Relaxed point defects in GaN (P63mc)

Each is one defect in a periodic cell, named by the atoms that it adds and removes. Nearby atoms may have rearranged, and its site needn't be the most stable one. Unless it was free, the lattice is the bulk crystal's, which may come from another functional.

Fe in place of one Ga atom (FeGa35N36, charge +2, atomic moments summing to 2.9 μB), loosely relaxed in r2SCAN:
72
Lattice="9.5494 0 0 4.7747 8.27 0 0 0 10.3669" pbc="T T T"
Ga 3.205 1.864 0.011
Ga 6.362 1.876 0.014
Ga 4.78 4.589 0.004
Ga 7.927 4.621 0.019
Ga 11.185 4.61 0.022
Ga 6.368 7.312 0.002
Ga 12.763 7.311 0.011
Ga 9.556 7.355 0.008
N 9.545 1.883 1.823
N 3.185 1.844 1.943
N 6.365 1.848 1.945
N 6.364 7.352 1.94
N 12.74 7.356 1.944
N 4.773 4.594 1.95
N 7.947 4.611 1.951
N 11.149 4.607 1.951
N 9.552 7.356 1.952
Ga 1.626 0.902 2.57
Ga 4.776 0.917 2.597
Ga 7.919 0.905 2.579
Ga 3.186 3.682 2.604
Ga 6.363 3.686 2.605
Ga 9.544 3.737 2.584
Ga 4.778 6.427 2.598
Ga 7.963 6.446 2.601
Ga 11.139 6.444 2.602
N 1.587 0.928 4.511
N 4.78 0.925 4.544
N 7.972 0.928 4.518
N 3.185 3.679 4.55
N 9.553 3.678 4.522
N 4.78 6.435 4.542
N 7.964 6.438 4.546
N 11.149 6.437 4.548
N 6.372 3.68 4.551
Ga 3.188 1.843 5.173
Ga 6.371 1.844 5.176
Ga 9.556 1.847 5.159
Ga 4.779 4.597 5.182
Ga 7.962 4.6 5.18
Ga 11.146 4.598 5.18
Ga 6.369 7.352 5.17
Ga 9.555 7.357 5.183
Ga 12.742 7.352 5.172
N 3.179 1.83 7.14
N 6.377 1.832 7.145
N 9.555 1.835 7.115
N 4.774 4.588 7.133
N 7.967 4.588 7.148
N 11.133 4.588 7.149
N 6.367 7.348 7.13
N 9.552 7.35 7.133
N 12.737 7.35 7.137
Ga 1.589 0.91 7.73
Ga 7.974 0.915 7.722
Ga 9.55 3.659 7.746
Ga 4.778 0.912 7.758
Ga 3.186 3.674 7.763
Ga 6.365 3.677 7.764
Ga 4.779 6.422 7.761
Ga 7.965 6.434 7.76
Ga 11.138 6.434 7.759
N 1.523 0.931 9.742
N 4.788 0.922 9.72
N 3.184 3.674 9.717
N 6.375 3.681 9.717
N 4.786 6.422 9.716
N 7.973 6.44 9.717
N 11.149 6.441 9.721
N 8.052 0.95 9.752
N 9.542 3.612 9.79
Fe 9.56 1.846 10.352

Mn in place of one Ga atom (Ga35MnN36, charge +4), loosely relaxed in r2SCAN:
72
Lattice="9.5494 0 0 4.7747 8.27 0 0 0 10.3669" pbc="T T T"
Ga 3.249 1.89 0.026
Ga 6.328 1.885 0.023
Ga 4.786 4.599 0.017
Ga 7.897 4.624 0.03
Ga 11.221 4.625 0.026
Ga 6.365 7.278 0.029
Ga 12.758 7.294 0.023
Ga 9.561 7.356 0.018
N 9.553 1.831 1.714
N 3.188 1.841 1.944
N 6.367 1.843 1.946
N 7.955 4.595 1.948
N 11.148 4.588 1.945
N 6.367 7.345 1.946
N 12.739 7.34 1.945
N 4.775 4.592 1.957
N 9.553 7.35 1.958
Ga 1.674 0.868 2.602
Ga 4.776 0.902 2.615
Ga 7.876 0.866 2.604
Ga 3.197 3.678 2.622
Ga 6.36 3.681 2.625
Ga 9.548 3.764 2.601
Ga 4.78 6.418 2.622
Ga 7.974 6.438 2.617
Ga 11.13 6.436 2.614
N 1.592 0.924 4.517
N 7.97 0.924 4.517
N 9.554 3.671 4.517
N 4.781 0.923 4.551
N 3.188 3.678 4.558
N 6.372 3.679 4.562
N 4.781 6.437 4.56
N 7.964 6.434 4.554
N 11.149 6.432 4.552
Ga 9.556 1.84 5.147
Ga 3.192 1.845 5.18
Ga 6.369 1.847 5.183
Ga 4.78 4.598 5.191
Ga 7.958 4.597 5.183
Ga 11.153 4.598 5.182
Ga 6.372 7.348 5.181
Ga 12.744 7.35 5.183
Ga 9.558 7.355 5.19
N 9.552 1.835 7.105
N 4.777 4.594 7.14
N 9.552 7.35 7.138
N 3.181 1.833 7.152
N 6.374 1.835 7.154
N 7.968 4.589 7.158
N 11.139 4.59 7.152
N 6.368 7.357 7.156
N 12.734 7.356 7.154
Ga 1.585 0.925 7.684
Ga 7.968 0.924 7.692
Ga 9.556 3.661 7.685
Ga 4.778 0.909 7.758
Ga 3.193 3.677 7.755
Ga 6.363 3.677 7.757
Ga 4.775 6.422 7.759
Ga 7.97 6.436 7.759
Ga 11.135 6.436 7.759
N 4.783 0.917 9.724
N 3.19 3.678 9.71
N 6.376 3.677 9.713
N 4.784 6.436 9.715
N 7.977 6.44 9.721
N 11.147 6.438 9.724
N 1.444 1.028 9.795
N 8.104 1.012 9.795
N 9.571 3.488 9.79
Mn 9.557 1.839 10.355

Mn in place of one Ga atom (Ga35MnN36, charge +2, atomic moments summing to 1.9 μB), loosely relaxed in r2SCAN:
72
Lattice="9.5494 0 0 4.7747 8.27 0 0 0 10.3669" pbc="T T T"
Ga 3.219 1.879 0.022
Ga 6.345 1.876 0.022
Ga 4.785 4.599 0.01
Ga 7.921 4.607 0.021
Ga 11.196 4.602 0.021
Ga 6.361 7.31 0.023
Ga 12.755 7.31 0.025
Ga 9.556 7.353 0.016
N 9.554 1.836 1.797
N 7.956 4.595 1.95
N 3.192 1.84 1.951
N 6.365 1.842 1.951
N 4.779 4.593 1.957
N 11.152 4.594 1.951
N 6.37 7.343 1.952
N 9.554 7.35 1.958
N 12.738 7.342 1.954
Ga 1.636 0.894 2.581
Ga 4.778 0.911 2.608
Ga 7.918 0.893 2.582
Ga 3.193 3.677 2.61
Ga 6.364 3.678 2.611
Ga 9.553 3.721 2.581
Ga 4.779 6.423 2.611
Ga 7.969 6.434 2.608
Ga 11.138 6.433 2.609
N 1.59 0.924 4.518
N 7.972 0.924 4.519
N 9.556 3.67 4.519
N 4.781 0.922 4.553
N 3.19 3.678 4.554
N 6.375 3.678 4.555
N 4.782 6.436 4.555
N 7.964 6.434 4.554
N 11.149 6.434 4.554
Ga 3.189 1.842 5.178
Ga 6.372 1.842 5.178
Ga 9.556 1.84 5.159
Ga 4.781 4.597 5.186
Ga 7.964 4.596 5.181
Ga 11.149 4.595 5.179
Ga 6.372 7.353 5.181
Ga 9.556 7.354 5.187
Ga 12.74 7.352 5.18
N 3.179 1.834 7.146
N 6.374 1.834 7.146
N 9.551 1.836 7.113
N 4.779 4.594 7.136
N 7.968 4.59 7.15
N 11.138 4.589 7.147
N 9.553 7.349 7.138
N 12.736 7.356 7.148
N 6.369 7.358 7.15
Ga 1.585 0.927 7.728
Ga 7.968 0.923 7.724
Ga 9.554 3.663 7.728
Ga 4.777 0.912 7.759
Ga 3.192 3.678 7.763
Ga 6.365 3.678 7.764
Ga 4.778 6.425 7.765
Ga 7.967 6.435 7.764
Ga 11.138 6.433 7.761
N 4.781 0.918 9.724
N 3.198 3.681 9.717
N 6.372 3.68 9.719
N 4.784 6.435 9.721
N 7.97 6.437 9.724
N 11.146 6.435 9.725
N 1.5 0.99 9.77
N 8.055 0.974 9.769
N 9.566 3.559 9.766
Mn 9.55 1.837 10.349

Mn in place of one Ga atom (Ga35MnN36, atomic moments summing to 3.7 μB), loosely relaxed in r2SCAN:
72
Lattice="9.5494 0 0 4.7747 8.27 0 0 0 10.3669" pbc="T T T"
Ga 3.182 1.833 0.008
Ga 4.767 4.589 0.002
Ga 7.947 4.611 0.008
Ga 11.136 4.595 0.008
Ga 6.376 7.328 0.01
Ga 9.555 7.353 0.001
N 6.39 1.839 1.944
N 12.748 7.364 1.945
N 3.202 1.836 1.956
N 9.602 1.864 1.983
N 4.778 4.592 1.953
N 7.963 4.601 1.958
N 11.153 4.607 1.956
N 6.377 7.346 1.959
N 9.559 7.353 1.952
Ga 1.615 0.915 2.602
Ga 4.794 0.92 2.587
Ga 7.99 0.933 2.586
Ga 3.187 3.674 2.594
Ga 6.374 3.679 2.589
Ga 9.561 3.692 2.6
Ga 4.784 6.431 2.589
Ga 7.969 6.435 2.598
Ga 11.155 6.443 2.588
N 4.785 0.923 4.54
N 7.973 0.925 4.543
N 3.188 3.676 4.548
N 6.372 3.68 4.54
N 4.783 6.432 4.541
N 7.968 6.436 4.548
N 11.151 6.437 4.541
N 1.607 0.916 4.554
N 9.556 3.688 4.553
Ga 3.192 1.838 5.187
Ga 6.374 1.844 5.173
Ga 9.567 1.847 5.178
Ga 4.779 4.595 5.183
Ga 7.962 4.599 5.184
Ga 11.147 4.6 5.188
Ga 6.373 7.35 5.184
Ga 9.558 7.355 5.182
Ga 12.743 7.353 5.174
N 3.178 1.83 7.142
N 6.359 1.839 7.125
N 9.55 1.836 7.13
N 4.767 4.587 7.135
N 7.949 4.593 7.134
N 11.134 4.59 7.142
N 6.363 7.34 7.134
N 9.549 7.348 7.135
N 12.733 7.341 7.125
Ga 7.953 0.914 7.737
Ga 1.584 0.905 7.777
Ga 4.774 0.915 7.771
Ga 3.176 3.669 7.777
Ga 6.361 3.675 7.771
Ga 9.536 3.673 7.78
Ga 4.773 6.424 7.771
Ga 7.957 6.429 7.775
Ga 11.14 6.429 7.771
N 1.599 0.873 9.736
N 4.785 0.921 9.726
N 7.966 0.92 9.676
N 3.174 3.669 9.729
N 6.362 3.684 9.724
N 9.517 3.705 9.734
N 4.781 6.423 9.725
N 7.969 6.437 9.724
N 11.149 6.437 9.725
Mn 9.549 1.831 10.358
Ga 6.379 1.852 10.359
Ga 12.75 7.351 10.359

Mn in place of one Ga atom (Ga35MnN36, charge -2), loosely relaxed in r2SCAN:
72
Lattice="9.5494 0 0 4.7747 8.27 0 0 0 10.3669" pbc="T T T"
Ga 3.183 1.826 0.006
Ga 6.381 1.832 0.01
Ga 4.775 4.583 0.008
Ga 7.966 4.581 0.01
Ga 11.134 4.58 0.013
Ga 6.368 7.337 0.004
Ga 9.549 7.34 0.007
Ga 12.74 7.35 0.007
N 9.544 1.83 1.909
N 3.181 1.829 1.959
N 6.358 1.829 1.961
N 4.771 4.582 1.961
N 7.951 4.59 1.962
N 11.14 4.589 1.965
N 6.362 7.341 1.959
N 9.548 7.343 1.96
N 12.73 7.342 1.96
Ga 1.575 0.916 2.578
Ga 4.771 0.909 2.596
Ga 7.965 0.919 2.579
Ga 3.178 3.667 2.599
Ga 6.365 3.665 2.601
Ga 9.543 3.654 2.583
Ga 4.77 6.42 2.594
Ga 7.954 6.423 2.594
Ga 11.14 6.423 2.597
N 1.589 0.913 4.541
N 4.774 0.913 4.549
N 7.96 0.912 4.543
N 9.55 3.668 4.545
N 4.772 6.423 4.546
N 7.959 6.426 4.546
N 3.182 3.67 4.553
N 6.365 3.668 4.556
N 11.141 6.425 4.55
Ga 3.182 1.831 5.185
Ga 6.371 1.829 5.189
Ga 9.549 1.834 5.188
Ga 4.775 4.588 5.192
Ga 7.962 4.586 5.19
Ga 11.137 4.587 5.192
Ga 6.365 7.343 5.181
Ga 9.551 7.344 5.188
Ga 12.733 7.347 5.188
N 3.185 1.828 7.137
N 6.368 1.827 7.143
N 9.553 1.827 7.134
N 4.773 4.583 7.143
N 7.957 4.584 7.143
N 11.139 4.583 7.148
N 6.364 7.335 7.131
N 9.55 7.342 7.138
N 12.732 7.344 7.143
Ga 1.593 0.9 7.78
Ga 4.774 0.907 7.781
Ga 7.964 0.911 7.795
Ga 3.18 3.663 7.785
Ga 6.366 3.665 7.787
Ga 9.546 3.659 7.798
Ga 4.773 6.42 7.782
Ga 7.956 6.423 7.782
Ga 11.14 6.422 7.784
N 1.584 0.905 9.729
N 4.782 0.911 9.734
N 3.182 3.665 9.735
N 6.365 3.668 9.736
N 4.774 6.416 9.732
N 7.963 6.424 9.728
N 11.142 6.424 9.734
N 8.002 0.932 9.753
N 9.549 3.627 9.755
Mn 9.585 1.812 10.34

Mn in place of one Ga atom (Ga35MnN36, charge -1, atomic moments summing to 4.6 μB), relaxed in r2SCAN:
72
Lattice="9.5494 0 0 4.7747 8.27 0 0 0 10.3669" pbc="T T T"
Mn 9.558 1.838 0.017
N 9.553 7.35 1.948
N 3.187 1.835 1.954
N 6.369 1.835 1.953
N 4.778 4.593 1.951
N 7.963 4.594 1.954
N 11.144 4.594 1.954
N 12.734 7.35 1.954
N 6.371 7.35 1.954
N 9.552 1.835 2.07
Ga 1.589 0.921 2.601
Ga 4.778 0.918 2.582
Ga 7.966 0.921 2.601
Ga 3.183 3.673 2.583
Ga 6.373 3.672 2.582
Ga 9.553 3.667 2.6
Ga 4.778 6.435 2.582
Ga 7.961 6.431 2.582
Ga 11.145 6.431 2.582
N 4.782 0.92 4.538
N 3.191 3.679 4.538
N 6.372 3.679 4.538
N 4.782 6.433 4.538
N 7.966 6.435 4.538
N 11.147 6.436 4.538
N 1.608 0.916 4.561
N 7.956 0.916 4.561
N 9.556 3.689 4.561
Ga 3.193 1.841 5.183
Ga 6.37 1.841 5.183
Ga 9.557 1.841 5.181
Ga 4.781 4.597 5.181
Ga 7.963 4.599 5.184
Ga 11.149 4.6 5.184
Ga 6.374 7.351 5.184
Ga 9.556 7.354 5.183
Ga 12.738 7.351 5.184
N 3.194 1.842 7.126
N 6.361 1.842 7.126
N 9.552 1.836 7.131
N 4.778 4.593 7.133
N 7.954 4.597 7.127
N 11.153 4.596 7.127
N 6.369 7.341 7.127
N 9.553 7.35 7.135
N 12.736 7.34 7.127
Ga 1.601 0.915 7.779
Ga 4.778 0.92 7.783
Ga 7.954 0.914 7.778
Ga 3.186 3.674 7.778
Ga 6.371 3.674 7.777
Ga 9.553 3.68 7.78
Ga 4.778 6.432 7.778
Ga 7.959 6.43 7.784
Ga 11.146 6.429 7.784
N 1.683 0.875 9.689
N 4.782 0.923 9.729
N 7.884 0.874 9.689
N 3.194 3.68 9.729
N 6.372 3.68 9.728
N 9.558 3.771 9.689
N 4.782 6.433 9.728
N 7.966 6.434 9.728
N 11.149 6.434 9.729
Ga 3.185 1.832 10.36
Ga 6.379 1.833 10.359
Ga 4.782 4.598 10.363
Ga 7.977 4.596 10.359
Ga 11.138 4.596 10.36
Ga 6.379 7.363 10.36
Ga 9.557 7.354 10.356
Ga 12.736 7.363 10.36

Mn in place of one Ga atom (Ga35MnN36, charge +1, atomic moments summing to 2.9 μB), loosely relaxed in r2SCAN:
72
Lattice="9.5494 0 0 4.7747 8.27 0 0 0 10.3669" pbc="T T T"
Ga 3.197 1.846 0.009
Ga 6.371 1.864 0.012
Ga 4.775 4.585 0.004
Ga 7.934 4.62 0.017
Ga 11.165 4.607 0.017
Ga 6.375 7.312 0.007
Ga 12.76 7.325 0.012
Ga 9.558 7.353 0.007
N 9.55 1.87 1.849
N 3.186 1.839 1.95
N 6.369 1.844 1.952
N 4.773 4.59 1.954
N 7.948 4.608 1.956
N 11.148 4.604 1.955
N 6.366 7.346 1.951
N 9.554 7.353 1.955
N 12.741 7.353 1.952
Ga 1.609 0.908 2.572
Ga 4.778 0.918 2.596
Ga 7.943 0.915 2.579
Ga 3.184 3.677 2.602
Ga 6.364 3.682 2.603
Ga 9.545 3.713 2.579
Ga 4.778 6.425 2.599
Ga 7.963 6.441 2.602
Ga 11.144 6.44 2.601
N 1.588 0.925 4.522
N 4.782 0.924 4.547
N 7.974 0.927 4.528
N 9.555 3.675 4.526
N 4.781 6.432 4.547
N 7.966 6.437 4.549
N 3.186 3.677 4.551
N 6.372 3.678 4.552
N 11.15 6.436 4.551
Ga 3.187 1.84 5.179
Ga 6.374 1.842 5.181
Ga 9.558 1.846 5.177
Ga 4.779 4.595 5.186
Ga 7.964 4.597 5.181
Ga 11.144 4.596 5.183
Ga 6.371 7.352 5.175
Ga 9.557 7.355 5.185
Ga 12.742 7.354 5.179
N 3.182 1.827 7.141
N 6.379 1.831 7.145
N 9.559 1.837 7.134
N 4.774 4.585 7.136
N 7.964 4.589 7.142
N 11.136 4.589 7.146
N 6.368 7.344 7.132
N 9.555 7.349 7.136
N 12.74 7.351 7.141
Ga 7.974 0.916 7.749
Ga 1.595 0.903 7.757
Ga 4.781 0.912 7.767
Ga 3.184 3.67 7.77
Ga 6.368 3.675 7.77
Ga 9.549 3.671 7.771
Ga 4.78 6.42 7.769
Ga 7.965 6.431 7.767
Ga 11.143 6.432 7.767
N 1.564 0.89 9.743
N 4.792 0.921 9.725
N 3.18 3.67 9.724
N 6.372 3.68 9.723
N 4.785 6.418 9.723
N 7.975 6.438 9.719
N 11.153 6.441 9.725
N 8.031 0.939 9.755
N 9.529 3.662 9.78
Mn 9.571 1.849 10.338

Mn in place of one Ga atom (Ga35MnN36, charge +3, atomic moments summing to 1.1 μB), relaxed in r2SCAN:
72
Lattice="9.5494 0 0 4.7747 8.27 0 0 0 10.3669" pbc="T T T"
Ga 3.217 1.876 0.02
Ga 6.347 1.872 0.02
Ga 4.785 4.6 0.006
Ga 7.928 4.605 0.018
Ga 11.191 4.602 0.018
Ga 6.364 7.315 0.018
Ga 12.753 7.315 0.019
Ga 9.557 7.353 0.016
N 9.552 1.834 1.801
N 6.369 7.344 1.95
N 3.19 1.84 1.952
N 6.364 1.84 1.952
N 4.778 4.593 1.955
N 7.956 4.593 1.951
N 11.149 4.591 1.951
N 9.552 7.348 1.961
N 12.736 7.342 1.951
Ga 1.63 0.896 2.576
Ga 4.774 0.911 2.602
Ga 7.92 0.894 2.579
Ga 3.191 3.675 2.606
Ga 6.36 3.676 2.606
Ga 9.552 3.714 2.578
Ga 4.777 6.422 2.603
Ga 7.963 6.431 2.602
Ga 11.138 6.429 2.602
N 1.592 0.926 4.516
N 7.972 0.925 4.518
N 9.557 3.67 4.517
N 4.783 6.437 4.549
N 7.963 6.433 4.55
N 11.151 6.433 4.55
N 4.782 0.923 4.55
N 3.191 3.678 4.551
N 6.376 3.678 4.552
Ga 3.194 1.844 5.185
Ga 6.38 1.843 5.187
Ga 9.56 1.842 5.162
Ga 4.788 4.603 5.192
Ga 7.971 4.598 5.189
Ga 11.154 4.6 5.186
Ga 6.377 7.36 5.186
Ga 9.564 7.358 5.193
Ga 12.746 7.359 5.185
N 3.181 1.834 7.143
N 6.374 1.834 7.146
N 9.55 1.835 7.111
N 4.78 4.595 7.134
N 7.969 4.59 7.147
N 11.139 4.589 7.144
N 6.371 7.359 7.145
N 9.553 7.351 7.136
N 12.735 7.356 7.143
Ga 1.582 0.925 7.734
Ga 7.966 0.921 7.733
Ga 9.553 3.659 7.735
Ga 4.773 0.912 7.769
Ga 3.188 3.675 7.77
Ga 6.362 3.674 7.772
Ga 4.774 6.424 7.771
Ga 7.962 6.431 7.773
Ga 11.137 6.429 7.769
N 4.78 0.919 9.726
N 3.197 3.682 9.719
N 6.374 3.68 9.721
N 4.784 6.437 9.72
N 7.969 6.436 9.725
N 11.145 6.434 9.725
N 1.503 0.989 9.766
N 8.051 0.973 9.768
N 9.566 3.563 9.763
Mn 9.551 1.837 10.35

Cu in place of one Ga atom (CuGa35N36, charge -2), loosely relaxed in r2SCAN:
72
Lattice="9.5494 0 0 4.7747 8.27 0 0 0 10.3669" pbc="T T T"
Cu 9.575 1.854 0.075
N 9.552 7.349 1.948
N 3.188 1.834 1.953
N 6.367 1.834 1.953
N 4.778 4.593 1.952
N 7.961 4.594 1.953
N 11.143 4.595 1.953
N 6.371 7.349 1.954
N 12.733 7.349 1.953
N 9.551 1.834 2.094
Ga 1.577 0.928 2.582
Ga 4.777 0.92 2.575
Ga 7.978 0.928 2.583
Ga 3.179 3.67 2.577
Ga 6.376 3.67 2.577
Ga 9.552 3.652 2.581
Ga 4.777 6.439 2.577
Ga 7.958 6.429 2.574
Ga 11.146 6.429 2.575
N 4.781 0.918 4.536
N 3.19 3.678 4.536
N 6.371 3.677 4.536
N 4.78 6.432 4.536
N 7.965 6.435 4.535
N 11.145 6.435 4.536
N 1.613 0.912 4.557
N 7.95 0.912 4.557
N 9.556 3.695 4.556
Ga 3.19 1.837 5.185
Ga 6.371 1.837 5.186
Ga 9.556 1.84 5.162
Ga 4.78 4.596 5.181
Ga 7.965 4.598 5.184
Ga 11.145 4.599 5.185
Ga 6.374 7.353 5.185
Ga 9.555 7.353 5.185
Ga 12.735 7.354 5.187
N 3.194 1.842 7.126
N 6.361 1.841 7.126
N 9.552 1.836 7.108
N 4.778 4.593 7.131
N 7.951 4.596 7.124
N 11.153 4.596 7.125
N 6.367 7.34 7.125
N 9.552 7.35 7.138
N 12.736 7.34 7.127
Ga 1.587 0.921 7.801
Ga 4.777 0.923 7.796
Ga 7.968 0.922 7.801
Ga 3.184 3.673 7.781
Ga 6.372 3.672 7.78
Ga 9.552 3.666 7.799
Ga 4.777 6.434 7.781
Ga 7.955 6.428 7.797
Ga 11.148 6.427 7.797
N 1.675 0.88 9.686
N 4.785 0.93 9.738
N 7.902 0.885 9.688
N 3.197 3.682 9.728
N 6.369 3.681 9.727
N 9.558 3.761 9.684
N 4.782 6.431 9.727
N 7.96 6.431 9.736
N 11.158 6.432 9.738
Ga 9.557 7.353 10.349
Ga 3.159 1.828 10.353
Ga 6.412 1.828 10.353
Ga 4.783 4.598 10.36
Ga 7.996 4.571 10.352
Ga 11.121 4.573 10.353
Ga 6.367 7.393 10.353
Ga 12.749 7.395 10.353

Cu in place of one Ga atom (CuGa35N36, atomic moments summing to 1.7 μB), loosely relaxed in r2SCAN:
72
Lattice="9.5494 0 0 4.7747 8.27 0 0 0 10.3669" pbc="T T T"
Ga 6.39 1.854 0.007
Ga 4.775 4.589 0.001
Ga 7.957 4.606 0.009
Ga 11.148 4.596 0.009
Ga 12.757 7.351 0.005
N 3.184 1.839 1.947
N 6.365 7.352 1.949
N 6.366 1.844 1.954
N 9.54 1.869 1.962
N 4.773 4.593 1.953
N 7.949 4.607 1.958
N 11.144 4.604 1.956
N 9.552 7.353 1.952
N 12.738 7.357 1.954
Ga 1.588 0.923 2.569
Ga 4.775 0.921 2.586
Ga 7.958 0.928 2.583
Ga 3.18 3.676 2.591
Ga 6.366 3.681 2.596
Ga 9.543 3.695 2.587
Ga 4.777 6.432 2.59
Ga 7.958 6.441 2.592
Ga 11.145 6.439 2.592
N 1.592 0.923 4.531
N 4.781 0.922 4.541
N 7.967 0.923 4.542
N 3.186 3.678 4.544
N 6.371 3.678 4.549
N 9.554 3.683 4.543
N 4.779 6.431 4.541
N 7.965 6.436 4.543
N 11.148 6.436 4.546
Ga 3.187 1.839 5.177
Ga 6.372 1.84 5.184
Ga 9.557 1.846 5.182
Ga 4.778 4.595 5.184
Ga 7.964 4.597 5.185
Ga 11.144 4.597 5.186
Ga 6.37 7.352 5.173
Ga 9.556 7.354 5.183
Ga 12.74 7.353 5.181
N 3.188 1.829 7.129
N 6.376 1.831 7.14
N 9.56 1.833 7.133
N 4.775 4.584 7.135
N 7.962 4.587 7.139
N 11.14 4.588 7.142
N 6.369 7.335 7.121
N 9.554 7.346 7.134
N 12.739 7.346 7.135
Ga 1.6 0.9 7.772
Ga 4.781 0.914 7.772
Ga 7.976 0.915 7.774
Ga 3.183 3.667 7.773
Ga 6.37 3.672 7.776
Ga 9.55 3.663 7.795
Ga 4.78 6.423 7.771
Ga 7.963 6.427 7.774
Ga 11.145 6.428 7.774
N 1.628 0.87 9.705
N 4.796 0.922 9.726
N 7.967 0.912 9.727
N 3.184 3.671 9.725
N 6.371 3.681 9.728
N 4.784 6.423 9.725
N 7.973 6.433 9.723
N 11.155 6.439 9.727
N 9.538 3.715 9.751
Ga 3.182 1.835 10.363
Cu 9.599 1.849 10.356
Ga 6.377 7.341 10.361
Ga 9.557 7.353 10.366

Cu in place of one Ga atom (CuGa35N36, charge +2, atomic moments summing to 1.7 μB), loosely relaxed in r2SCAN:
72
Lattice="9.5494 0 0 4.7747 8.27 0 0 0 10.3669" pbc="T T T"
Ga 3.204 1.87 0.018
Ga 6.366 1.865 0.015
Ga 4.788 4.603 0.007
Ga 7.952 4.6 0.009
Ga 11.175 4.596 0.014
Ga 6.369 7.34 0.011
Ga 12.754 7.337 0.014
Ga 9.556 7.354 0.008
N 9.557 1.829 1.935
N 3.193 1.839 1.954
N 6.366 1.839 1.952
N 4.78 4.593 1.954
N 7.959 4.593 1.95
N 11.151 4.593 1.952
N 6.372 7.343 1.951
N 9.553 7.349 1.954
N 12.737 7.344 1.952
Ga 1.615 0.902 2.581
Ga 4.778 0.911 2.599
Ga 7.941 0.902 2.583
Ga 3.19 3.674 2.602
Ga 6.366 3.674 2.6
Ga 9.552 3.688 2.579
Ga 4.779 6.425 2.599
Ga 7.964 6.428 2.597
Ga 11.139 6.429 2.597
N 1.597 0.923 4.53
N 4.782 0.922 4.547
N 7.967 0.923 4.531
N 3.191 3.679 4.548
N 6.374 3.679 4.547
N 9.557 3.676 4.529
N 4.783 6.436 4.547
N 7.965 6.435 4.546
N 11.149 6.435 4.545
Ga 3.193 1.844 5.181
Ga 6.376 1.844 5.181
Ga 9.559 1.842 5.17
Ga 4.785 4.6 5.187
Ga 7.967 4.599 5.183
Ga 11.152 4.599 5.182
Ga 6.375 7.356 5.182
Ga 9.559 7.356 5.186
Ga 12.742 7.354 5.181
N 3.181 1.836 7.137
N 6.368 1.836 7.137
N 9.548 1.835 7.121
N 4.777 4.593 7.135
N 7.961 4.591 7.14
N 11.141 4.591 7.138
N 9.551 7.349 7.135
N 6.367 7.354 7.14
N 12.734 7.351 7.136
Ga 1.583 0.923 7.758
Ga 4.774 0.913 7.767
Ga 7.961 0.918 7.755
Ga 3.187 3.674 7.772
Ga 6.364 3.673 7.773
Ga 9.55 3.663 7.757
Ga 4.775 6.427 7.772
Ga 7.96 6.43 7.772
Ga 11.138 6.43 7.767
N 1.599 0.932 9.733
N 4.78 0.92 9.724
N 7.957 0.921 9.726
N 3.197 3.684 9.723
N 6.373 3.681 9.724
N 9.562 3.677 9.722
N 4.783 6.436 9.724
N 7.967 6.436 9.724
N 11.145 6.436 9.723
Cu 9.546 1.838 10.361

Cu in place of one Ga atom (CuGa35N36, charge -1, atomic moments summing to 0.9 μB), loosely relaxed in r2SCAN:
72
Lattice="9.5494 0 0 4.7747 8.27 0 0 0 10.3669" pbc="T T T"
Cu 9.549 1.831 0.023
N 6.378 1.837 1.949
N 12.741 7.357 1.95
N 3.191 1.833 1.952
N 9.568 1.846 2.044
N 4.776 4.591 1.953
N 7.96 4.598 1.956
N 11.145 4.599 1.952
N 6.372 7.347 1.956
N 9.555 7.351 1.95
Ga 1.586 0.922 2.591
Ga 4.784 0.921 2.58
Ga 7.986 0.931 2.59
Ga 3.18 3.671 2.583
Ga 6.374 3.675 2.584
Ga 9.553 3.665 2.59
Ga 4.78 6.434 2.584
Ga 7.962 6.432 2.586
Ga 11.15 6.434 2.581
N 4.783 0.921 4.538
N 3.188 3.677 4.54
N 6.371 3.678 4.54
N 4.781 6.432 4.54
N 7.966 6.435 4.541
N 11.149 6.436 4.538
N 1.61 0.914 4.555
N 7.961 0.919 4.555
N 9.556 3.692 4.554
Ga 3.19 1.837 5.185
Ga 6.373 1.84 5.182
Ga 9.563 1.845 5.169
Ga 4.779 4.595 5.182
Ga 7.964 4.598 5.185
Ga 11.145 4.599 5.186
Ga 6.374 7.352 5.184
Ga 9.556 7.354 5.181
Ga 12.739 7.353 5.182
N 3.188 1.836 7.133
N 6.364 1.839 7.129
N 9.555 1.839 7.118
N 4.773 4.589 7.134
N 7.951 4.595 7.128
N 11.145 4.594 7.133
N 6.366 7.34 7.128
N 9.552 7.349 7.135
N 12.736 7.344 7.129
Ga 1.586 0.914 7.791
Ga 4.777 0.919 7.781
Ga 7.97 0.923 7.768
Ga 3.179 3.67 7.779
Ga 6.368 3.675 7.776
Ga 9.546 3.67 7.795
Ga 4.778 6.429 7.776
Ga 7.957 6.429 7.784
Ga 11.145 6.429 7.781
N 1.63 0.873 9.706
N 4.791 0.926 9.731
N 7.951 0.909 9.688
N 3.183 3.674 9.729
N 6.367 3.684 9.727
N 9.533 3.733 9.707
N 4.784 6.425 9.727
N 7.966 6.437 9.729
N 11.156 6.441 9.73
Ga 3.165 1.827 10.361
Ga 6.401 1.845 10.359
Ga 4.774 4.592 10.365
Ga 7.974 4.596 10.363
Ga 11.123 4.584 10.361
Ga 6.375 7.361 10.364
Ga 9.557 7.353 10.36
Ga 12.756 7.372 10.359
